Relaxed surfaces of HfAlFe (Cmcm)

Miller indices refer to the conventional cell with roughly a = 5.1 Å, b = 8.8 Å, c = 8.3 Å. A slab's termination, or an adsorbate's site, needn't be the most stable one. Unless it was free, the lattice is the bulk crystal's, which may come from another functional.

A (001) slab (16 Al, 16 Fe and 16 Hf atoms), relaxed in r2SCAN with the first 16 atoms held:
48
Lattice="5.0925 0 0 0 8.9215 0 0 0 30.0498" pbc="T T F"
Hf 2.546 1.454 13.195
Hf 0 5.915 13.195
Al 0 0 13.723
Al 2.546 4.461 13.723
Hf 0 3.007 14.252
Hf 2.546 7.468 14.252
Fe 1.327 0.733 15.798
Fe 3.766 0.733 15.798
Al 2.546 2.895 15.798
Fe 1.219 5.194 15.798
Fe 3.873 5.194 15.798
Al 0 7.356 15.798
Hf 0 3.007 17.344
Hf 2.546 7.468 17.344
Al 0 0 17.872
Al 2.546 4.461 17.872
Al 2.546 3.039 7.366
Al 0 7.5 7.366
Fe 1.31 0.823 7.685
Fe 3.782 0.823 7.685
Fe 1.236 5.283 7.685
Fe 3.856 5.283 7.685
Hf 0 3.046 8.936
Hf 2.546 7.507 8.936
Al 2.546 4.424 9.631
Al 0 8.884 9.631
Hf 2.546 1.495 10.089
Hf 0 5.956 10.089
Al 0 1.587 11.635
Al 2.546 6.047 11.635
Fe 1.22 3.739 11.664
Fe 3.873 3.739 11.664
Fe 1.327 8.2 11.664
Fe 3.766 8.2 11.664
Hf 2.546 1.467 18.406
Hf 0 5.928 18.406
Al 0 1.531 19.956
Fe 1.227 3.735 19.972
Fe 3.865 3.735 19.972
Al 2.546 5.992 19.956
Fe 1.319 8.196 19.972
Fe 3.774 8.196 19.972
Hf 2.546 1.56 21.435
Hf 0 6.02 21.435
Al 0 0.076 22.202
Al 2.546 4.537 22.202
Hf 0 3.098 22.297
Hf 2.546 7.558 22.297

A (010) slab (16 Al, 16 Fe and 16 Hf atoms, net moment 2 μB), relaxed in r2SCAN:
48
Lattice="5.0925 0 0 0 8.2979 0 0 0 31.5141" pbc="T T F"
Al 2.546 6.223 7.346
Hf 0 4.673 7.718
Hf 0 7.774 7.718
Fe 1.156 2.074 8.466
Fe 3.936 2.074 8.466
Al 2.546 4.173 9.076
Al 2.546 8.274 9.076
Fe 1.215 6.223 9.746
Fe 3.878 6.223 9.746
Hf 0 0.535 10.525
Hf 0 3.614 10.525
Al 2.546 2.074 10.686
Al 0 6.223 11.936
Hf 2.546 4.683 12.083
Hf 2.546 7.764 12.083
Fe 1.321 2.074 12.816
Fe 3.771 2.074 12.816
Al 0 4.155 13.526
Al 0 8.292 13.526
Fe 1.324 6.223 14.256
Fe 3.768 6.223 14.256
Hf 2.546 0.533 14.977
Hf 2.546 3.615 14.977
Al 0 2.074 15.098
Al 2.546 6.223 16.416
Hf 0 4.682 16.537
Hf 0 7.764 16.537
Fe 1.222 2.074 17.259
Fe 3.87 2.074 17.259
Al 2.546 0.006 17.988
Al 2.546 4.143 17.988
Fe 1.225 6.223 18.698
Fe 3.868 6.223 18.698
Hf 0 0.534 19.431
Hf 0 3.615 19.431
Al 2.546 2.074 19.578
Al 0 6.223 20.828
Hf 2.546 4.684 20.989
Hf 2.546 7.763 20.989
Fe 1.332 2.074 21.768
Fe 3.761 2.074 21.768
Al 0 0.024 22.438
Al 0 4.125 22.438
Fe 1.39 6.223 23.048
Fe 3.703 6.223 23.048
Hf 2.546 0.524 23.796
Hf 2.546 3.625 23.796
Al 0 2.074 24.168

A (100) slab (24 Al, 24 Fe and 24 Hf atoms), relaxed in r2SCAN:
72
Lattice="8.2979 0 0 0 8.9215 0 0 0 30.17" pbc="T T F"
Fe 6.223 0.47 7.707
Fe 2.074 8.452 7.707
Al 6.223 2.919 8.632
Al 2.074 6.003 8.632
Hf 0.465 1.476 8.723
Hf 3.684 1.476 8.723
Hf 4.614 7.446 8.723
Hf 7.833 7.446 8.723
Al 0 4.461 8.76
Al 4.149 4.461 8.76
Fe 6.223 0.781 9.996
Fe 2.074 8.14 9.996
Fe 2.074 3.695 10.058
Fe 6.223 5.226 10.058
Al 2.074 1.548 11.248
Hf 4.667 3 11.234
Hf 7.78 3 11.234
Hf 0.517 5.922 11.234
Hf 3.632 5.922 11.234
Al 6.223 7.374 11.248
Al 0 0 11.264
Al 4.149 0 11.264
Fe 2.074 3.721 12.483
Fe 6.223 5.2 12.483
Fe 6.223 0.723 12.615
Fe 2.074 8.199 12.615
Hf 0.529 1.455 13.814
Hf 3.62 1.455 13.814
Al 6.223 2.899 13.798
Al 0 4.461 13.801
Al 4.149 4.461 13.801
Al 2.074 6.023 13.798
Hf 4.678 7.467 13.814
Hf 7.769 7.467 13.814
Fe 6.223 0.743 15.045
Fe 2.074 8.178 15.045
Fe 2.074 3.718 15.125
Fe 6.223 5.204 15.125
Al 0 0 16.369
Al 4.149 0 16.369
Al 2.074 1.562 16.372
Hf 4.678 3.006 16.356
Hf 7.769 3.006 16.356
Hf 0.529 5.916 16.356
Hf 3.62 5.916 16.356
Al 6.223 7.359 16.372
Fe 2.074 3.738 17.555
Fe 6.223 5.184 17.555
Fe 6.223 0.74 17.687
Fe 2.074 8.182 17.687
Hf 0.518 1.461 18.936
Hf 3.631 1.461 18.936
Al 6.223 2.913 18.922
Al 0 4.461 18.906
Al 4.149 4.461 18.906
Al 2.074 6.009 18.922
Hf 4.666 7.461 18.936
Hf 7.78 7.461 18.936
Fe 6.223 0.765 20.112
Fe 2.074 8.157 20.112
Fe 2.074 3.68 20.174
Fe 6.223 5.242 20.174
Al 0 0 21.41
Al 4.149 0 21.41
Hf 4.614 2.985 21.447
Hf 7.833 2.985 21.447
Hf 0.465 5.936 21.447
Hf 3.684 5.936 21.447
Al 2.074 1.542 21.538
Al 6.223 7.379 21.538
Fe 2.074 3.991 22.462
Fe 6.223 4.93 22.463

A (110) slab (24 Al, 24 Fe and 24 Hf atoms), relaxed in r2SCAN with the first 24 atoms held:
72
Lattice="8.2979 0 0 0 10.2726 0 0 0 27.4918" pbc="T T F"
Al 0 0.087 11.923
Al 4.149 0.087 11.923
Al 0 5.224 11.923
Al 4.149 5.224 11.923
Al 2.074 1.447 12.699
Fe 2.074 3.929 12.712
Al 2.074 6.584 12.699
Fe 2.074 9.066 12.712
Fe 6.223 0.066 13.438
Hf 4.677 2.699 13.413
Hf 7.769 2.699 13.413
Fe 6.223 5.202 13.438
Hf 4.677 7.835 13.413
Hf 7.769 7.835 13.413
Fe 2.074 2.72 14.83
Fe 2.074 7.857 14.83
Hf 0.529 0.088 14.855
Hf 3.62 0.088 14.855
Hf 0.529 5.224 14.855
Hf 3.62 5.224 14.855
Al 6.223 1.339 15.569
Fe 6.223 3.993 15.556
Al 6.223 6.475 15.569
Fe 6.223 9.13 15.556
Al 4.216 2.528 7.646
Al 8.231 2.528 7.646
Al 4.216 7.664 7.646
Al 8.231 7.664 7.646
Al 2.074 3.989 8.182
Al 2.074 9.126 8.182
Fe 2.074 1.368 8.448
Fe 2.074 6.504 8.448
Hf 4.63 0.08 8.974
Hf 7.817 0.08 8.974
Fe 6.223 2.556 9.037
Hf 4.63 5.217 8.974
Hf 7.817 5.217 8.974
Fe 6.223 7.692 9.037
Fe 2.074 0.051 10.422
Hf 0.531 2.624 10.432
Hf 3.618 2.624 10.432
Fe 2.074 5.188 10.422
Hf 0.531 7.761 10.432
Hf 3.618 7.761 10.432
Fe 6.223 1.375 11.125
Al 6.223 3.875 11.129
Fe 6.223 6.511 11.125
Al 6.223 9.011 11.129
Al 0.009 2.701 16.341
Al 4.14 2.701 16.341
Al 0.009 7.838 16.341
Al 4.14 7.838 16.341
Fe 2.074 1.409 17.148
Al 2.074 4.044 17.138
Fe 2.074 6.545 17.148
Al 2.074 9.181 17.138
Fe 6.223 2.737 17.823
Fe 6.223 7.873 17.823
Hf 4.672 0.163 17.854
Hf 7.774 0.163 17.854
Hf 4.672 5.299 17.854
Hf 7.774 5.299 17.854
Fe 2.074 0.286 19.218
Hf 0.488 2.684 19.248
Hf 3.661 2.684 19.248
Fe 2.074 5.423 19.218
Hf 0.488 7.82 19.248
Hf 3.661 7.82 19.248
Fe 6.223 1.436 19.752
Fe 6.223 6.572 19.752
Al 6.223 4.018 19.997
Al 6.223 9.154 19.997

A (011) slab (16 Al, 16 Fe and 16 Hf atoms, net moment 1.4 μB), relaxed in r2SCAN:
48
Lattice="5.0925 0 0 0 12.1839 0 0 0 26.8685" pbc="T T F"
Hf 0 9.679 7.793
Fe 1.265 7.054 8.163
Fe 3.828 7.054 8.163
Hf 2.546 4.341 8.34
Al 0 0.233 8.386
Al 0 2.756 8.764
Al 2.546 9.039 8.872
Al 0 5.285 9.31
Hf 2.546 1.341 9.495
Fe 1.202 10.872 9.924
Fe 3.891 10.872 9.924
Hf 0 8.201 10.342
Hf 2.546 6.347 10.554
Fe 1.323 3.683 10.833
Fe 3.77 3.683 10.833
Hf 0 1.013 11.273
Al 2.546 9.197 11.491
Al 0 5.606 11.939
Al 2.546 11.762 11.921
Al 2.546 2.141 12.349
Hf 0 10.365 12.523
Fe 1.326 7.578 12.943
Fe 3.766 7.578 12.943
Hf 2.546 4.948 13.304
Hf 0 3.089 13.564
Fe 1.22 0.458 13.926
Fe 3.872 0.458 13.926
Hf 2.546 9.855 14.345
Al 0 5.895 14.52
Al 2.546 2.431 14.929
Al 0 8.458 14.947
Al 0 11.023 15.377
Hf 2.546 7.023 15.595
Fe 1.223 4.353 16.036
Fe 3.869 4.353 16.036
Hf 0 1.689 16.314
Hf 2.546 12.019 16.526
Fe 1.344 9.348 16.944
Fe 3.748 9.348 16.944
Hf 0 6.695 17.373
Al 2.546 2.751 17.558
Al 0 11.181 17.997
Al 2.546 5.28 18.104
Hf 0 3.695 18.529
Al 2.546 7.803 18.483
Fe 1.282 0.983 18.705
Fe 3.811 0.983 18.705
Hf 2.546 10.541 19.075

A (111) slab (24 Al, 24 Fe and 24 Hf atoms), relaxed in r2SCAN with the first 24 atoms held:
72
Lattice="9.7359 0 0 2.6637 9.9213 0 0 0 26.1148" pbc="T T F"
Fe 9.478 1.433 11.414
Al 10.172 3.995 11.403
Fe 10.81 6.394 11.414
Al 11.504 8.956 11.403
Al 2.204 2.112 11.694
Al 3.536 7.073 11.694
Al 3.972 0.23 11.984
Fe 4.666 2.792 11.973
Al 5.304 5.19 11.984
Fe 5.998 7.752 11.973
Hf 7.523 3.299 12.578
Hf 8.855 8.26 12.578
Fe 8.202 0.524 13.283
Hf 2.655 4.695 13.258
Fe 9.534 5.485 13.283
Hf 3.987 9.656 13.258
Al 5.74 1.163 13.645
Al 7.072 6.124 13.645
Fe 3.278 1.802 14.007
Hf 10.158 2.592 14.033
Fe 4.61 6.763 14.007
Hf 11.49 7.552 14.033
Hf 5.29 3.988 14.712
Hf 6.622 8.948 14.712
Al 1.673 0.968 7.511
Al 3.005 5.929 7.511
Fe 2.402 3.442 7.739
Fe 3.734 8.403 7.739
Al 4.876 4.103 7.811
Al 6.208 9.063 7.811
Al 6.612 2.18 8.044
Al 7.944 7.141 8.044
Fe 7.281 4.78 8.368
Fe 8.613 9.741 8.368
Hf 8.872 0.256 8.702
Hf 10.204 5.217 8.702
Hf 3.987 1.658 9.256
Hf 5.319 6.619 9.256
Fe 1.132 2.409 9.429
Fe 2.464 7.37 9.429
Al 8.429 3.032 9.721
Al 9.761 7.993 9.721
Fe 5.939 3.696 10.119
Hf 3.085 4.498 10.135
Fe 7.271 8.657 10.119
Hf 4.417 9.459 10.135
Hf 6.622 0.935 10.774
Hf 7.954 5.896 10.774
Al 7.505 2.097 15.289
Al 8.837 7.057 15.289
Fe 8.138 4.519 15.355
Fe 9.47 9.48 15.355
Al 9.275 0.221 15.556
Al 10.607 5.182 15.556
Fe 1.999 0.874 15.945
Al 2.674 3.299 15.885
Fe 3.331 5.834 15.945
Al 4.005 8.26 15.885
Hf 4.86 1.388 16.527
Hf 6.191 6.349 16.527
Hf 9.671 2.829 17.113
Hf 11.003 7.79 17.113
Fe 6.937 3.563 17.206
Fe 8.269 8.524 17.206
Al 4.466 4.155 17.672
Al 5.797 9.115 17.672
Hf 7.559 0.693 17.842
Fe 1.899 4.916 17.84
Hf 8.891 5.654 17.842
Fe 3.231 9.876 17.84
Hf 2.451 1.923 18.359
Hf 3.783 6.883 18.359

A (112) slab (32 Al, 32 Fe and 32 Hf atoms), relaxed in r2SCAN with the first 36 atoms held:
96
Lattice="10.2726 0 0 5.2236 12.1283 0 0 0 26.6802" pbc="T T F"
Fe 3.929 5.607 11.173
Al 6.584 5.598 11.165
Fe 9.066 5.607 11.173
Al 11.72 5.598 11.165
Hf 5.224 8.228 11.512
Hf 10.36 8.228 11.512
Fe 2.591 0.073 11.671
Fe 7.727 0.073 11.671
Al 5.224 3.613 12.147
Al 10.36 3.613 12.147
Al 7.835 9.677 12.147
Al 12.972 9.677 12.147
Fe 7.857 7.152 12.622
Fe 12.993 7.152 12.622
Hf 5.31 11.125 12.781
Hf 10.447 11.125 12.781
Fe 1.382 1.618 13.12
Al 3.864 1.627 13.128
Fe 6.518 1.618 13.12
Al 9 1.627 13.128
Hf 2.699 4.338 13.552
Hf 7.835 4.338 13.552
Hf 5.224 6.113 13.767
Hf 10.36 6.113 13.767
Al 4.059 8.824 14.191
Fe 6.541 8.833 14.199
Al 9.195 8.824 14.191
Fe 11.677 8.833 14.199
Hf 7.836 11.454 14.538
Hf 12.972 11.454 14.538
Fe 5.202 3.299 14.696
Fe 10.339 3.299 14.696
Al 5.224 0.774 15.172
Al 10.36 0.774 15.172
Al 7.835 6.838 15.172
Al 12.972 6.838 15.172
Hf 7.867 9.892 7.71
Hf 13.003 9.892 7.71
Hf 5.191 11.65 7.895
Hf 10.328 11.65 7.895
Al 3.997 2.443 8.084
Al 9.133 2.443 8.084
Fe 1.376 2.458 8.382
Fe 6.512 2.458 8.382
Hf 2.627 4.933 8.604
Hf 7.763 4.933 8.604
Fe 5.225 9.005 8.644
Fe 10.361 9.005 8.644
Al 5.215 6.489 9.029
Al 10.351 6.489 9.029
Al 2.601 0.372 9.052
Al 7.738 0.372 9.052
Fe 5.213 3.987 9.617
Fe 10.349 3.987 9.617
Hf 7.83 7.854 9.803
Hf 12.966 7.854 9.803
Al 6.496 10.534 10.149
Fe 9.126 10.532 10.063
Al 11.632 10.534 10.149
Fe 14.262 10.532 10.063
Hf 5.226 1.109 10.489
Hf 10.362 1.109 10.489
Hf 2.623 2.877 10.756
Hf 7.759 2.877 10.756
Fe 5.327 10.377 15.641
Fe 10.463 10.377 15.641
Hf 2.668 2.219 15.825
Hf 7.804 2.219 15.825
Fe 3.993 4.84 16.169
Al 6.49 4.833 16.174
Fe 9.13 4.84 16.169
Al 11.627 4.833 16.174
Hf 5.279 7.57 16.548
Hf 10.416 7.57 16.548
Hf 7.772 9.37 16.88
Hf 12.908 9.37 16.88
Fe 9.099 12.013 17.069
Fe 14.236 12.013 17.069
Al 6.598 12.006 17.267
Al 11.734 12.006 17.267
Hf 5.187 2.553 17.538
Hf 10.324 2.553 17.538
Fe 7.811 6.472 17.696
Fe 12.948 6.472 17.696
Al 5.154 10.034 18.179
Al 10.29 10.034 18.179
Al 2.728 4.022 18.318
Al 7.864 4.022 18.318
Fe 2.806 1.557 18.388
Fe 7.943 1.557 18.388
Hf 5.284 5.518 18.716
Hf 10.42 5.518 18.716
Fe 6.46 7.961 18.92
Fe 11.597 7.961 18.92
Al 3.89 7.973 19.197
Al 9.026 7.973 19.197

A (101) slab (24 Al, 24 Fe and 24 Hf atoms, net moment 1.2 μB), relaxed in r2SCAN:
72
Lattice="8.9215 0 0 0 9.7359 0 0 0 28.0209" pbc="T T F"
Al 7.404 4.578 7.516
Al 8.904 2.648 8.523
Hf 3.091 2.996 8.478
Al 4.52 7.53 8.513
Hf 1.368 7.851 8.462
Fe 8.064 0.152 8.667
Fe 5.299 5.029 8.664
Fe 3.877 0.232 8.783
Fe 0.587 5.154 8.765
Hf 5.974 2.249 8.869
Hf 7.417 7.077 8.868
Al 1.554 0.856 9.635
Al 2.925 5.717 9.611
Hf 5.934 9.291 10.44
Hf 7.447 4.442 10.506
Fe 3.707 1.585 10.695
Fe 0.767 6.444 10.715
Fe 8.178 1.572 10.777
Al 4.453 3.997 10.799
Fe 5.208 6.448 10.779
Al 0.018 8.856 10.799
Hf 1.456 3.519 10.987
Hf 3.013 8.387 10.983
Al 6.024 2.215 11.84
Al 7.358 7.091 11.852
Hf 3.007 5.782 12.648
Hf 1.452 0.914 12.651
Al 4.45 0.457 12.898
Fe 8.187 2.864 12.899
Al 0.011 5.327 12.917
Fe 5.185 7.733 12.884
Fe 3.719 2.909 12.982
Fe 0.731 7.784 12.994
Hf 7.463 0.011 13.208
Hf 5.911 4.877 13.213
Al 1.565 3.557 14.014
Al 2.895 8.429 14.007
Hf 5.919 2.239 14.813
Hf 7.471 7.11 14.808
Fe 3.73 4.203 15.027
Fe 0.741 9.077 15.039
Al 0.01 1.794 15.123
Fe 8.198 4.254 15.137
Al 4.45 6.66 15.104
Fe 5.195 9.122 15.122
Hf 3.009 1.337 15.37
Hf 1.453 6.204 15.373
Al 7.359 0.036 16.181
Al 6.024 4.896 16.169
Hf 1.448 3.599 17.038
Hf 3.005 8.468 17.034
Fe 5.205 0.679 17.244
Al 4.442 3.13 17.221
Fe 8.174 5.539 17.242
Al 0.008 7.99 17.222
Fe 0.754 0.666 17.326
Fe 3.694 5.542 17.306
Hf 5.935 7.545 17.515
Hf 7.449 2.696 17.581
Al 2.907 1.395 18.386
Al 1.536 6.27 18.41
Hf 7.408 0.001 19.152
Fe 0.584 2.019 19.238
Hf 5.965 4.91 19.153
Fe 3.874 6.833 19.256
Fe 5.318 2.099 19.354
Fe 8.084 6.958 19.357
Al 8.862 4.456 19.508
Hf 1.37 8.99 19.543
Al 4.478 9.338 19.498
Hf 3.092 4.135 19.559
Al 5.979 7.409 20.505
